Relaxed structures from a DFT study of gaseous Se(SiH3); name: (silyl)selenium

They can include metastable forms and fragments. An ion may have rearranged or come apart. Learned potentials proposed many of the starting structures.

The neutral form of Se(SiH3) (3 H, 1 Se and 1 Si atoms, doublet), relaxed in ωB97X-D3(BJ):
5
pbc="F F F"
Se -1.006 0.818 -1.649
Si 0.096 -0.054 0.121
H 0.624 1.014 1
H -0.922 -0.853 0.846
H 1.208 -0.926 -0.318

The cation of Se(SiH3) (3 H, 1 Se and 1 Si atoms, charge +1, triplet), relaxed in ωB97X-D3(BJ):
5
pbc="F F F"
Se -0.967 0.841 -1.631
Si 0.143 -0.125 0.242
H 0.618 1.082 0.94
H -0.964 -0.858 0.878
H 1.169 -0.941 -0.429

The anion of Se(SiH3) (3 H, 1 Se and 1 Si atoms, charge -1, singlet), relaxed in ωB97X-D3(BJ):
5
pbc="F F F"
Se 2.131 -0.145 0.122
Si -0.044 0.003 -0.003
H -0.81 -1.198 0.489
H -0.608 0.208 -1.385
H -0.669 1.131 0.777
